Relaxed structures from a DFT study of the reaction C (adatom) + Si (top layer) → C (top layer) + Si (adatom) (incorporation of an adatom) on clean Si(001)-2×1

They can include metastable forms and reference structures, such as a clean host or a free molecule. Learned potentials proposed many of the starting structures, and made any amorphous part.

A slab (CH32Si112), relaxed in r2SCAN+rVV10 with the first 64 atoms held:
145
Lattice="15.3748 0 0 0 15.3748 0 0 0 22.5" pbc="T T F"
H 1.922 0.789 6
H 5.766 0.789 6
H 9.609 0.789 6
H 13.453 0.789 6
H 1.922 3.055 6
H 5.766 3.055 6
H 9.609 3.055 6
H 13.453 3.055 6
H 1.922 4.633 6
H 5.766 4.633 6
H 9.609 4.633 6
H 13.453 4.633 6
H 1.922 6.899 6
H 5.766 6.899 6
H 9.609 6.899 6
H 13.453 6.899 6
H 1.922 8.476 6
H 5.766 8.476 6
H 9.609 8.476 6
H 13.453 8.476 6
H 1.922 10.742 6
H 5.766 10.742 6
H 9.609 10.742 6
H 13.453 10.742 6
H 1.922 12.32 6
H 5.766 12.32 6
H 9.609 12.32 6
H 13.453 12.32 6
H 1.922 14.586 6
H 5.766 14.586 6
H 9.609 14.586 6
H 13.453 14.586 6
Si 1.922 1.922 6.968
Si 5.766 1.922 6.968
Si 9.609 1.922 6.968
Si 13.453 1.922 6.968
Si 1.922 5.766 6.968
Si 5.766 5.766 6.968
Si 9.609 5.766 6.968
Si 13.453 5.766 6.968
Si 1.922 9.609 6.968
Si 5.766 9.609 6.968
Si 9.609 9.609 6.968
Si 13.453 9.609 6.968
Si 1.922 13.453 6.968
Si 5.766 13.453 6.968
Si 9.609 13.453 6.968
Si 13.453 13.453 6.968
Si 0 1.922 8.327
Si 3.844 1.922 8.327
Si 7.687 1.922 8.327
Si 11.531 1.922 8.327
Si 0 5.766 8.327
Si 3.844 5.766 8.327
Si 7.687 5.766 8.327
Si 11.531 5.766 8.327
Si 0 9.609 8.327
Si 3.844 9.609 8.327
Si 7.687 9.609 8.327
Si 11.531 9.609 8.327
Si 0 13.453 8.327
Si 3.844 13.453 8.327
Si 7.687 13.453 8.327
Si 11.531 13.453 8.327
Si 3.874 0.006 9.7
Si 7.634 0.006 9.698
Si 11.526 0.007 9.704
Si 15.309 -0.001 9.683
Si 3.892 3.833 9.659
Si 7.686 3.849 9.69
Si 11.608 3.838 9.669
Si 15.368 3.84 9.677
Si 3.843 7.696 9.665
Si 7.635 7.685 9.681
Si 11.561 7.698 9.67
Si 15.315 7.688 9.674
Si 3.911 11.527 9.69
Si 7.666 11.522 9.694
Si 11.565 11.52 9.703
Si 15.355 11.533 9.681
Si 1.892 0.003 10.94
Si 1.955 3.84 10.939
Si 9.674 3.843 10.94
Si 1.888 7.689 10.938
Si 9.608 7.692 10.927
Si 1.949 11.537 10.937
Si 9.565 0.041 11.003
Si 9.607 11.506 10.998
Si 5.767 3.817 11.091
Si 13.495 3.822 11.12
Si 5.715 7.704 11.095
Si 13.432 7.685 11.125
Si 13.476 11.54 11.132
Si 13.419 15.372 11.141
Si 5.757 0.026 11.174
Si 5.799 11.525 11.164
Si 9.667 5.785 12.232
Si 1.924 1.922 12.272
Si 9.585 1.977 12.346
Si 1.916 5.766 12.261
Si 9.561 9.55 12.342
Si 1.915 9.614 12.259
Si 1.918 13.456 12.268
Si 9.585 13.456 12.287
Si 5.644 5.757 12.419
Si 13.479 5.747 12.504
Si 13.474 9.614 12.521
Si 13.45 1.915 12.55
Si 5.799 1.968 12.595
Si 5.748 9.575 12.567
Si 5.765 13.46 12.563
Si 13.442 13.451 12.556
Si 7.711 5.766 13.475
Si 0.102 1.808 13.801
Si 3.742 2.042 13.805
Si 11.443 2.046 13.83
Si 11.51 5.569 13.804
Si 3.718 5.651 13.806
Si 0.104 5.859 13.787
Si 0.107 9.5 13.798
Si 3.717 9.714 13.802
Si 11.463 9.687 13.789
Si 3.732 13.35 13.803
Si 11.402 13.356 13.8
Si 0.101 13.559 13.803
Si 7.784 13.569 13.827
Si 7.816 2.092 13.912
Si 7.728 9.375 13.914
Si 2.859 0.01 14.537
Si 10.54 0.029 14.542
Si 0.987 3.832 14.534
Si 2.835 7.682 14.53
Si 0.989 11.531 14.536
Si 10.83 7.616 14.583
Si 8.621 11.477 14.582
Si 8.722 4.11 15.035
Si 8.555 7.407 15.098
Si 8.332 0.092 15.19
Si 10.856 11.506 15.193
Si 3.208 3.843 15.274
C 7.954 5.713 15.313
Si 0.61 7.675 15.252
Si 3.212 11.533 15.263
Si 0.633 15.373 15.259
Si 11.091 3.833 15.358

A slab (CH32Si112), relaxed in r2SCAN+rVV10 with the first 64 atoms held:
145
Lattice="15.3748 0 0 0 15.3748 0 0 0 22.5" pbc="T T F"
H 1.922 0.789 6
H 5.766 0.789 6
H 9.609 0.789 6
H 13.453 0.789 6
H 1.922 3.055 6
H 5.766 3.055 6
H 9.609 3.055 6
H 13.453 3.055 6
H 1.922 4.633 6
H 5.766 4.633 6
H 9.609 4.633 6
H 13.453 4.633 6
H 1.922 6.899 6
H 5.766 6.899 6
H 9.609 6.899 6
H 13.453 6.899 6
H 1.922 8.476 6
H 5.766 8.476 6
H 9.609 8.476 6
H 13.453 8.476 6
H 1.922 10.742 6
H 5.766 10.742 6
H 9.609 10.742 6
H 13.453 10.742 6
H 1.922 12.32 6
H 5.766 12.32 6
H 9.609 12.32 6
H 13.453 12.32 6
H 1.922 14.586 6
H 5.766 14.586 6
H 9.609 14.586 6
H 13.453 14.586 6
Si 1.922 1.922 6.968
Si 5.766 1.922 6.968
Si 9.609 1.922 6.968
Si 13.453 1.922 6.968
Si 1.922 5.766 6.968
Si 5.766 5.766 6.968
Si 9.609 5.766 6.968
Si 13.453 5.766 6.968
Si 1.922 9.609 6.968
Si 5.766 9.609 6.968
Si 9.609 9.609 6.968
Si 13.453 9.609 6.968
Si 1.922 13.453 6.968
Si 5.766 13.453 6.968
Si 9.609 13.453 6.968
Si 13.453 13.453 6.968
Si 0 1.922 8.327
Si 3.844 1.922 8.327
Si 7.687 1.922 8.327
Si 11.531 1.922 8.327
Si 0 5.766 8.327
Si 3.844 5.766 8.327
Si 7.687 5.766 8.327
Si 11.531 5.766 8.327
Si 0 9.609 8.327
Si 3.844 9.609 8.327
Si 7.687 9.609 8.327
Si 11.531 9.609 8.327
Si 0 13.453 8.327
Si 3.844 13.453 8.327
Si 7.687 13.453 8.327
Si 11.531 13.453 8.327
Si 3.911 0.004 9.689
Si 7.666 0.009 9.694
Si 11.566 0.01 9.704
Si 3.842 3.835 9.665
Si 7.635 3.846 9.681
Si 11.561 3.833 9.67
Si 15.315 3.843 9.675
Si 3.891 7.697 9.659
Si 7.686 7.682 9.689
Si 11.608 7.693 9.669
Si 15.367 7.691 9.678
Si 3.874 11.525 9.699
Si 7.634 11.525 9.698
Si 11.526 11.524 9.705
Si 15.309 11.532 9.684
Si 15.355 15.372 9.681
Si 1.888 3.841 10.938
Si 9.608 3.838 10.927
Si 1.955 7.691 10.939
Si 9.674 7.688 10.941
Si 1.892 11.527 10.94
Si 1.949 15.368 10.937
Si 9.607 0.025 10.997
Si 9.566 11.489 11.003
Si 5.715 3.828 11.094
Si 13.432 3.846 11.126
Si 5.767 7.714 11.089
Si 13.495 7.711 11.122
Si 13.42 11.534 11.143
Si 13.476 15.365 11.134
Si 5.799 0.008 11.163
Si 5.757 11.506 11.172
Si 9.667 5.745 12.232
Si 1.915 1.916 12.26
Si 9.561 1.98 12.342
Si 1.916 5.765 12.26
Si 1.925 9.608 12.273
Si 9.586 9.553 12.347
Si 1.92 13.449 12.267
Si 9.584 13.45 12.285
Si 5.644 5.775 12.419
Si 13.474 1.917 12.522
Si 13.479 5.785 12.505
Si 5.749 1.957 12.566
Si 5.799 9.563 12.592
Si 13.449 9.617 12.553
Si 5.765 13.447 12.559
Si 13.442 13.454 12.56
Si 7.711 5.765 13.475
Si 3.718 1.818 13.801
Si 11.462 1.845 13.789
Si 0.107 2.029 13.8
Si 0.104 5.671 13.787
Si 3.718 5.881 13.806
Si 11.51 5.964 13.805
Si 3.744 9.488 13.804
Si 11.442 9.488 13.833
Si 0.103 9.723 13.803
Si 0.104 13.344 13.804
Si 7.782 13.338 13.823
Si 3.736 13.558 13.802
Si 11.399 13.55 13.801
Si 7.727 2.157 13.915
Si 7.814 9.439 13.91
Si 0.992 -0.001 14.536
Si 2.836 3.85 14.53
Si 0.988 7.698 14.535
Si 2.868 11.522 14.536
Si 10.531 11.503 14.541
Si 8.617 0.055 14.582
Si 10.83 3.917 14.583
Si 8.722 7.421 15.034
Si 8.556 4.124 15.1
Si 10.852 0.027 15.192
Si 8.322 11.44 15.188
Si 3.216 0 15.263
Si 0.611 3.855 15.252
C 7.953 5.818 15.313
Si 3.209 7.689 15.274
Si 0.644 11.531 15.259
Si 11.09 7.7 15.36

A slab (CH32Si112), relaxed in r2SCAN+rVV10 with the first 64 atoms held:
145
Lattice="15.3748 0 0 0 15.3748 0 0 0 22.5" pbc="T T F"
H 1.922 0.789 6
H 5.766 0.789 6
H 9.609 0.789 6
H 13.453 0.789 6
H 1.922 3.055 6
H 5.766 3.055 6
H 9.609 3.055 6
H 13.453 3.055 6
H 1.922 4.633 6
H 5.766 4.633 6
H 9.609 4.633 6
H 13.453 4.633 6
H 1.922 6.899 6
H 5.766 6.899 6
H 9.609 6.899 6
H 13.453 6.899 6
H 1.922 8.476 6
H 5.766 8.476 6
H 9.609 8.476 6
H 13.453 8.476 6
H 1.922 10.742 6
H 5.766 10.742 6
H 9.609 10.742 6
H 13.453 10.742 6
H 1.922 12.32 6
H 5.766 12.32 6
H 9.609 12.32 6
H 13.453 12.32 6
H 1.922 14.586 6
H 5.766 14.586 6
H 9.609 14.586 6
H 13.453 14.586 6
Si 1.922 1.922 6.968
Si 5.766 1.922 6.968
Si 9.609 1.922 6.968
Si 13.453 1.922 6.968
Si 1.922 5.766 6.968
Si 5.766 5.766 6.968
Si 9.609 5.766 6.968
Si 13.453 5.766 6.968
Si 1.922 9.609 6.968
Si 5.766 9.609 6.968
Si 9.609 9.609 6.968
Si 13.453 9.609 6.968
Si 1.922 13.453 6.968
Si 5.766 13.453 6.968
Si 9.609 13.453 6.968
Si 13.453 13.453 6.968
Si 0 1.922 8.327
Si 3.844 1.922 8.327
Si 7.687 1.922 8.327
Si 11.531 1.922 8.327
Si 0 5.766 8.327
Si 3.844 5.766 8.327
Si 7.687 5.766 8.327
Si 11.531 5.766 8.327
Si 0 9.609 8.327
Si 3.844 9.609 8.327
Si 7.687 9.609 8.327
Si 11.531 9.609 8.327
Si 0 13.453 8.327
Si 3.844 13.453 8.327
Si 7.687 13.453 8.327
Si 11.531 13.453 8.327
Si 3.857 0.005 9.676
Si 15.318 0.006 9.672
Si 3.91 3.844 9.682
Si 7.674 3.844 9.685
Si 11.596 3.844 9.683
Si 15.36 3.844 9.688
Si 3.856 7.682 9.676
Si 7.638 7.692 9.693
Si 11.538 7.691 9.694
Si 15.318 7.682 9.672
Si 3.903 11.531 9.676
Si 7.67 11.531 9.685
Si 11.579 11.531 9.688
Si 15.356 11.531 9.682
Si 7.639 15.37 9.693
Si 11.539 15.371 9.694
Si 1.892 0.004 10.935
Si 1.957 3.844 10.942
Si 9.643 3.843 10.942
Si 1.892 7.682 10.935
Si 1.95 11.531 10.935
Si 9.583 7.713 10.989
Si 9.628 11.53 10.964
Si 9.584 15.347 10.99
Si 5.73 0.015 11.121
Si 13.437 0.02 11.119
Si 5.796 3.845 11.142
Si 13.482 3.844 11.145
Si 5.731 7.676 11.121
Si 13.436 7.669 11.119
Si 5.784 11.532 11.127
Si 13.475 11.532 11.13
Si 1.926 1.921 12.268
Si 9.608 1.923 12.281
Si 1.927 5.765 12.27
Si 9.608 5.762 12.281
Si 1.922 9.606 12.256
Si 9.575 9.645 12.34
Si 9.577 13.413 12.34
Si 1.924 13.455 12.257
Si 5.768 1.924 12.548
Si 5.767 5.766 12.548
Si 5.743 9.594 12.508
Si 13.49 9.588 12.506
Si 5.743 13.471 12.506
Si 13.492 13.476 12.505
Si 13.451 1.923 12.556
Si 13.452 5.766 12.555
Si 0.109 1.817 13.802
Si 7.789 1.825 13.815
Si 3.743 2.03 13.805
Si 11.424 2.047 13.816
Si 11.425 5.642 13.814
Si 3.743 5.663 13.806
Si 0.109 5.873 13.804
Si 7.789 5.861 13.816
Si 0.117 9.493 13.792
Si 7.718 9.511 13.814
Si 11.499 9.589 13.791
Si 3.737 9.712 13.783
Si 3.738 13.354 13.782
Si 7.718 13.55 13.812
Si 11.501 13.477 13.79
Si 0.117 13.57 13.793
Si 2.853 0.003 14.532
Si 0.996 3.845 14.537
Si 10.497 7.636 14.549
Si 2.852 7.69 14.534
Si 0.993 11.532 14.518
Si 10.496 0.054 14.551
Si 8.679 3.843 14.553
Si 8.21 11.532 14.913
Si 10.843 11.536 14.958
Si 8.284 7.695 15.249
Si 3.218 11.533 15.235
Si 8.282 15.364 15.247
Si 0.629 0.002 15.262
Si 3.22 3.846 15.26
Si 10.906 3.846 15.286
Si 0.628 7.688 15.263
C 9.519 11.558 16.03

A slab (CH32Si112), relaxed in r2SCAN+rVV10 with the first 64 atoms held:
145
Lattice="15.3748 0 0 0 15.3748 0 0 0 22.5" pbc="T T F"
H 1.922 0.789 6
H 5.766 0.789 6
H 9.609 0.789 6
H 13.453 0.789 6
H 1.922 3.055 6
H 5.766 3.055 6
H 9.609 3.055 6
H 13.453 3.055 6
H 1.922 4.633 6
H 5.766 4.633 6
H 9.609 4.633 6
H 13.453 4.633 6
H 1.922 6.899 6
H 5.766 6.899 6
H 9.609 6.899 6
H 13.453 6.899 6
H 1.922 8.476 6
H 5.766 8.476 6
H 9.609 8.476 6
H 13.453 8.476 6
H 1.922 10.742 6
H 5.766 10.742 6
H 9.609 10.742 6
H 13.453 10.742 6
H 1.922 12.32 6
H 5.766 12.32 6
H 9.609 12.32 6
H 13.453 12.32 6
H 1.922 14.586 6
H 5.766 14.586 6
H 9.609 14.586 6
H 13.453 14.586 6
Si 1.922 1.922 6.968
Si 5.766 1.922 6.968
Si 9.609 1.922 6.968
Si 13.453 1.922 6.968
Si 1.922 5.766 6.968
Si 5.766 5.766 6.968
Si 9.609 5.766 6.968
Si 13.453 5.766 6.968
Si 1.922 9.609 6.968
Si 5.766 9.609 6.968
Si 9.609 9.609 6.968
Si 13.453 9.609 6.968
Si 1.922 13.453 6.968
Si 5.766 13.453 6.968
Si 9.609 13.453 6.968
Si 13.453 13.453 6.968
Si 0 1.922 8.327
Si 3.844 1.922 8.327
Si 7.687 1.922 8.327
Si 11.531 1.922 8.327
Si 0 5.766 8.327
Si 3.844 5.766 8.327
Si 7.687 5.766 8.327
Si 11.531 5.766 8.327
Si 0 9.609 8.327
Si 3.844 9.609 8.327
Si 7.687 9.609 8.327
Si 11.531 9.609 8.327
Si 0 13.453 8.327
Si 3.844 13.453 8.327
Si 7.687 13.453 8.327
Si 11.531 13.453 8.327
Si 7.676 0.002 9.688
Si 11.587 0.003 9.688
Si 3.861 3.842 9.681
Si 7.638 3.842 9.688
Si 11.551 3.844 9.686
Si 15.312 3.843 9.68
Si 3.898 7.694 9.669
Si 7.681 7.685 9.692
Si 11.581 7.684 9.694
Si 15.361 7.693 9.675
Si 3.861 11.531 9.686
Si 7.625 11.531 9.683
Si 11.546 11.532 9.688
Si 15.31 11.531 9.682
Si 3.902 15.372 9.673
Si 15.356 15.372 9.683
Si 1.892 3.844 10.936
Si 1.951 7.693 10.934
Si 1.89 11.532 10.94
Si 9.577 11.528 10.947
Si 1.952 15.372 10.935
Si 9.636 0.02 10.965
Si 9.592 3.843 10.96
Si 9.635 7.665 10.99
Si 5.742 3.839 11.129
Si 13.43 3.845 11.139
Si 5.78 7.712 11.11
Si 13.489 7.706 11.123
Si 5.739 11.53 11.143
Si 13.425 11.534 11.144
Si 5.786 15.364 11.123
Si 13.482 15.369 11.138
Si 1.925 1.92 12.259
Si 9.649 1.942 12.312
Si 9.63 5.728 12.331
Si 1.918 5.769 12.255
Si 1.926 9.611 12.267
Si 9.612 9.61 12.291
Si 1.924 13.454 12.266
Si 9.611 13.455 12.275
Si 5.746 1.905 12.522
Si 13.456 1.912 12.539
Si 5.713 5.79 12.486
Si 13.476 5.792 12.513
Si 5.767 13.455 12.547
Si 5.771 9.608 12.553
Si 13.456 9.615 12.552
Si 13.451 13.452 12.557
Si 3.735 1.808 13.797
Si 11.456 1.781 13.836
Si 7.762 1.901 13.786
Si 0.11 2.026 13.788
Si 0.109 5.668 13.785
Si 7.696 5.783 13.764
Si 11.484 5.848 13.798
Si 3.724 5.884 13.788
Si 3.742 9.5 13.802
Si 11.437 9.497 13.823
Si 0.111 9.72 13.803
Si 7.792 9.722 13.826
Si 0.11 13.346 13.805
Si 7.79 13.331 13.805
Si 11.421 13.534 13.816
Si 3.741 13.563 13.8
Si 0.999 0.001 14.533
Si 2.856 3.846 14.52
Si 0.998 7.692 14.532
Si 2.866 11.532 14.536
Si 10.529 11.512 14.542
Si 8.722 15.316 14.55
Si 8.715 7.719 14.565
Si 11.004 3.836 14.909
Si 8.327 3.901 14.976
Si 0.631 3.847 15.239
Si 10.927 7.652 15.24
Si 3.222 -0.001 15.264
Si 3.221 7.689 15.265
Si 0.643 11.532 15.259
Si 8.303 11.533 15.279
Si 10.933 15.342 15.304
C 9.696 4.363 15.933

A slab (CH32Si112), relaxed in r2SCAN+rVV10 with the first 64 atoms held:
145
Lattice="15.3748 0 0 0 15.3748 0 0 0 22.5" pbc="T T F"
H 1.922 0.789 6
H 5.766 0.789 6
H 9.609 0.789 6
H 13.453 0.789 6
H 1.922 3.055 6
H 5.766 3.055 6
H 9.609 3.055 6
H 13.453 3.055 6
H 1.922 4.633 6
H 5.766 4.633 6
H 9.609 4.633 6
H 13.453 4.633 6
H 1.922 6.899 6
H 5.766 6.899 6
H 9.609 6.899 6
H 13.453 6.899 6
H 1.922 8.476 6
H 5.766 8.476 6
H 9.609 8.476 6
H 13.453 8.476 6
H 1.922 10.742 6
H 5.766 10.742 6
H 9.609 10.742 6
H 13.453 10.742 6
H 1.922 12.32 6
H 5.766 12.32 6
H 9.609 12.32 6
H 13.453 12.32 6
H 1.922 14.586 6
H 5.766 14.586 6
H 9.609 14.586 6
H 13.453 14.586 6
Si 1.922 1.922 6.968
Si 5.766 1.922 6.968
Si 9.609 1.922 6.968
Si 13.453 1.922 6.968
Si 1.922 5.766 6.968
Si 5.766 5.766 6.968
Si 9.609 5.766 6.968
Si 13.453 5.766 6.968
Si 1.922 9.609 6.968
Si 5.766 9.609 6.968
Si 9.609 9.609 6.968
Si 13.453 9.609 6.968
Si 1.922 13.453 6.968
Si 5.766 13.453 6.968
Si 9.609 13.453 6.968
Si 13.453 13.453 6.968
Si 0 1.922 8.327
Si 3.844 1.922 8.327
Si 7.687 1.922 8.327
Si 11.531 1.922 8.327
Si 0 5.766 8.327
Si 3.844 5.766 8.327
Si 7.687 5.766 8.327
Si 11.531 5.766 8.327
Si 0 9.609 8.327
Si 3.844 9.609 8.327
Si 7.687 9.609 8.327
Si 11.531 9.609 8.327
Si 0 13.453 8.327
Si 3.844 13.453 8.327
Si 7.687 13.453 8.327
Si 11.531 13.453 8.327
Si 3.867 0.001 9.685
Si 15.31 -0.001 9.687
Si 3.91 3.849 9.691
Si 7.67 3.844 9.687
Si 11.598 3.845 9.684
Si 15.339 3.852 9.704
Si 3.833 7.684 9.672
Si 7.613 7.687 9.674
Si 11.527 7.692 9.69
Si 15.31 7.678 9.668
Si 0.006 11.54 9.668
Si 3.918 11.525 9.686
Si 7.673 11.533 9.682
Si 11.603 11.532 9.67
Si 7.648 15.367 9.7
Si 11.551 15.37 9.693
Si 1.896 0.004 10.937
Si 9.643 3.816 10.932
Si 1.948 3.85 10.943
Si 1.874 7.683 10.942
Si 1.961 11.532 10.941
Si 9.649 11.543 10.921
Si 9.548 7.674 10.952
Si 9.603 15.352 10.988
Si 5.748 0.003 11.142
Si 5.706 7.668 11.104
Si 13.43 7.668 11.11
Si 13.506 11.559 11.098
Si 13.422 0.009 11.155
Si 5.803 3.857 11.16
Si 13.455 3.88 11.184
Si 5.806 11.508 11.153
Si 9.565 9.642 12.238
Si 1.924 1.925 12.264
Si 9.624 1.914 12.282
Si 9.622 5.724 12.253
Si 1.902 5.768 12.28
Si 1.908 9.609 12.264
Si 9.647 13.407 12.311
Si 1.93 13.457 12.263
Si 13.518 9.621 12.433
Si 5.733 9.55 12.537
Si 5.753 13.445 12.536
Si 5.774 1.927 12.556
Si 13.444 1.936 12.567
Si 5.77 5.798 12.566
Si 13.381 5.819 12.621
Si 13.471 13.445 12.555
Si 11.494 9.578 13.592
Si 0.11 1.825 13.798
Si 7.815 1.894 13.791
Si 3.74 2.03 13.8
Si 11.419 2.059 13.827
Si 3.73 5.665 13.808
Si 0.076 5.889 13.819
Si 7.823 6.047 13.789
Si 7.746 9.25 13.78
Si 0.09 9.504 13.801
Si 3.717 9.696 13.797
Si 3.737 13.34 13.805
Si 7.781 13.462 13.775
Si 0.121 13.568 13.801
Si 11.308 5.807 13.888
Si 11.473 13.314 13.865
C 8.415 7.676 14.42
Si 2.858 0 14.537
Si 0.982 3.861 14.537
Si 2.821 7.679 14.544
Si 0.987 11.529 14.528
Si 8.653 3.985 14.618
Si 8.473 11.335 14.554
Si 10.571 15.372 14.558
Si 10.215 7.779 14.827
Si 10.755 11.343 15.024
Si 8.344 15.355 15.155
Si 0.632 0.009 15.26
Si 3.208 3.845 15.256
Si 10.881 3.898 15.259
Si 0.599 7.699 15.275
Si 3.213 11.518 15.255
Si 11.623 9.298 15.958

A slab (CH32Si112), relaxed in r2SCAN+rVV10 with the first 64 atoms held:
145
Lattice="15.3748 0 0 0 15.3748 0 0 0 22.5" pbc="T T F"
H 1.922 0.789 6
H 5.766 0.789 6
H 9.609 0.789 6
H 13.453 0.789 6
H 1.922 3.055 6
H 5.766 3.055 6
H 9.609 3.055 6
H 13.453 3.055 6
H 1.922 4.633 6
H 5.766 4.633 6
H 9.609 4.633 6
H 13.453 4.633 6
H 1.922 6.899 6
H 5.766 6.899 6
H 9.609 6.899 6
H 13.453 6.899 6
H 1.922 8.476 6
H 5.766 8.476 6
H 9.609 8.476 6
H 13.453 8.476 6
H 1.922 10.742 6
H 5.766 10.742 6
H 9.609 10.742 6
H 13.453 10.742 6
H 1.922 12.32 6
H 5.766 12.32 6
H 9.609 12.32 6
H 13.453 12.32 6
H 1.922 14.586 6
H 5.766 14.586 6
H 9.609 14.586 6
H 13.453 14.586 6
Si 1.922 1.922 6.968
Si 5.766 1.922 6.968
Si 9.609 1.922 6.968
Si 13.453 1.922 6.968
Si 1.922 5.766 6.968
Si 5.766 5.766 6.968
Si 9.609 5.766 6.968
Si 13.453 5.766 6.968
Si 1.922 9.609 6.968
Si 5.766 9.609 6.968
Si 9.609 9.609 6.968
Si 13.453 9.609 6.968
Si 1.922 13.453 6.968
Si 5.766 13.453 6.968
Si 9.609 13.453 6.968
Si 13.453 13.453 6.968
Si 0 1.922 8.327
Si 3.844 1.922 8.327
Si 7.687 1.922 8.327
Si 11.531 1.922 8.327
Si 0 5.766 8.327
Si 3.844 5.766 8.327
Si 7.687 5.766 8.327
Si 11.531 5.766 8.327
Si 0 9.609 8.327
Si 3.844 9.609 8.327
Si 7.687 9.609 8.327
Si 11.531 9.609 8.327
Si 0 13.453 8.327
Si 3.844 13.453 8.327
Si 7.687 13.453 8.327
Si 11.531 13.453 8.327
Si 7.628 0 9.69
Si 11.544 0.001 9.688
Si 7.645 3.844 9.687
Si 11.602 3.839 9.673
Si 3.907 3.853 9.704
Si 15.368 3.851 9.705
Si 3.836 7.69 9.684
Si 7.636 7.677 9.656
Si 11.54 7.684 9.671
Si 15.303 7.688 9.689
Si 3.908 11.524 9.687
Si 7.679 11.545 9.655
Si 11.603 11.536 9.667
Si 15.355 11.531 9.69
Si 3.868 15.368 9.696
Si 15.328 15.367 9.699
Si 9.632 3.794 10.894
Si 9.576 7.683 10.922
Si 9.64 11.582 10.895
Si 9.579 0.004 10.959
Si 1.962 3.87 10.985
Si 1.873 7.675 10.969
Si 1.949 11.512 10.95
Si 1.912 15.355 10.98
Si 13.423 0.006 11.141
Si 5.749 7.654 11.077
Si 13.4 7.674 11.134
Si 5.829 11.539 11.113
Si 13.467 11.523 11.144
Si 5.746 0.006 11.16
Si 5.789 3.885 11.193
Si 13.472 3.85 11.152
Si 9.616 5.709 12.188
Si 9.611 9.662 12.18
Si 1.933 1.919 12.284
Si 9.61 1.924 12.276
Si 1.945 5.786 12.345
Si 1.856 9.609 12.29
Si 1.953 13.405 12.315
Si 9.613 13.455 12.271
Si 5.874 9.569 12.426
Si 13.373 9.59 12.538
Si 13.426 13.454 12.54
Si 5.771 1.939 12.57
Si 13.45 1.924 12.558
Si 5.754 5.84 12.62
Si 13.418 5.771 12.569
Si 5.796 13.436 12.556
Si 3.837 9.59 13.565
Si 0.114 1.825 13.799
Si 7.807 1.888 13.813
Si 11.42 2.042 13.81
Si 3.744 2.052 13.826
Si 11.353 5.648 13.793
Si 0.075 5.876 13.815
Si 7.859 6.047 13.767
Si 7.856 9.336 13.763
Si -0.001 9.441 13.797
Si 11.337 9.732 13.787
Si 11.411 13.337 13.813
Si 0.077 13.548 13.794
Si 7.816 13.494 13.809
Si 3.71 5.84 13.916
Si 3.796 13.336 13.86
C 8.552 7.692 14.32
Si 10.352 7.689 14.412
Si 10.539 0.005 14.526
Si 0.972 3.866 14.548
Si 0.801 11.469 14.507
Si 2.877 0.005 14.568
Si 8.684 3.963 14.586
Si 8.673 11.414 14.579
Si 2.899 7.84 15.004
Si 3.104 11.364 15.027
Si 8.322 0.004 15.231
Si 3.188 3.897 15.228
Si 0.645 15.365 15.226
Si 10.911 3.853 15.284
Si 0.52 7.685 15.295
Si 10.902 11.522 15.285
Si 4.293 9.508 15.923
